Relaxed structures: R-3m PdCoO2(01-12) on P63mc ZnO(10-10)

4 cells of PdCoO2(01-12) on 4 of ZnO(10-10), with [01-1-1] along [1-21-3]; the film is strained by +2.0% and −4.6% in the plane and +1.1% along its normal. The learned potential PET-MAD placed the film on the substrate, for up to three pairs of terminations. DFT then relaxed up to 6 Å on each side of the interface, with the rest of the substrate held and the rest of the film rigid, and the same atoms of each slab alone.

The strained slab of R-3m PdCoO2(01-12) alone (20 Co, 40 O and 20 Pd atoms), relaxed in r2SCAN+rVV10:
80
Lattice="3.232 5.2019 0 -9.6961 5.2019 0 0 0 24" pbc="T T F"
O 2.581 4.649 6.729
O 0.157 5.95 6.729
O -2.267 7.25 6.729
O -4.691 8.551 6.729
Co -1.355 1.024 7.287
Co -3.779 2.325 7.287
Pd 1.556 3.07 7.305
Co -6.203 3.625 7.287
Pd -0.868 4.371 7.305
Co -8.627 4.926 7.287
Pd -3.292 5.671 7.305
Pd -5.716 6.971 7.305
O 0.452 1.446 7.777
O -1.973 2.746 7.777
O -4.397 4.047 7.777
O -6.821 5.347 7.777
O 1.696 5.876 9.092
O -0.728 7.176 9.092
O -3.152 8.477 9.092
O -5.576 9.777 9.093
Co 0.234 1.035 9.615
Co -2.19 2.335 9.615
Co -4.614 3.636 9.615
Pd 0.638 4.281 9.633
Co -7.038 4.936 9.615
Pd -1.786 5.582 9.633
Pd -4.21 6.882 9.633
Pd -6.634 8.183 9.633
O -0.421 2.692 10.171
O -2.845 3.993 10.171
O -5.269 5.293 10.171
O -7.693 6.594 10.171
O 0.004 0.597 11.452
O -2.42 1.898 11.452
O -4.844 3.198 11.452
O -7.268 4.499 11.452
Co -0.653 2.253 12
Co -3.077 3.554 12
Pd 2.174 4.206 12.001
Co -5.501 4.854 12
Pd -0.25 5.507 12.001
Co -7.925 6.155 12
Pd -2.674 6.807 12.001
Pd -5.098 8.108 12.001
O 1.113 2.61 12.552
O -1.311 3.91 12.552
O -3.735 5.211 12.552
O -6.159 6.511 12.552
O -0.885 1.815 13.822
O -3.309 3.116 13.822
O -5.733 4.416 13.822
O -8.157 5.717 13.822
Co 0.881 2.167 14.385
Co -1.543 3.468 14.385
Co -3.967 4.768 14.385
Pd 1.285 5.425 14.356
Co -6.391 6.069 14.385
Pd -1.139 6.725 14.356
Pd -3.563 8.025 14.356
Pd -5.987 9.326 14.356
O 0.223 3.825 14.912
O -2.201 5.125 14.912
O -4.625 6.426 14.912
O -7.049 7.726 14.912
O 0.665 1.759 16.243
O -1.759 3.059 16.243
O -4.183 4.36 16.243
O -6.607 5.66 16.243
Co 0.052 3.486 16.716
Co -2.372 4.786 16.716
Pd 2.795 5.329 16.692
Co -4.795 6.087 16.716
Pd 0.371 6.63 16.692
Co -7.22 7.387 16.716
Pd -2.053 7.93 16.692
Pd -4.477 9.231 16.692
O 1.767 3.755 17.285
O -0.657 5.056 17.285
O -3.081 6.356 17.285
O -5.505 7.657 17.285
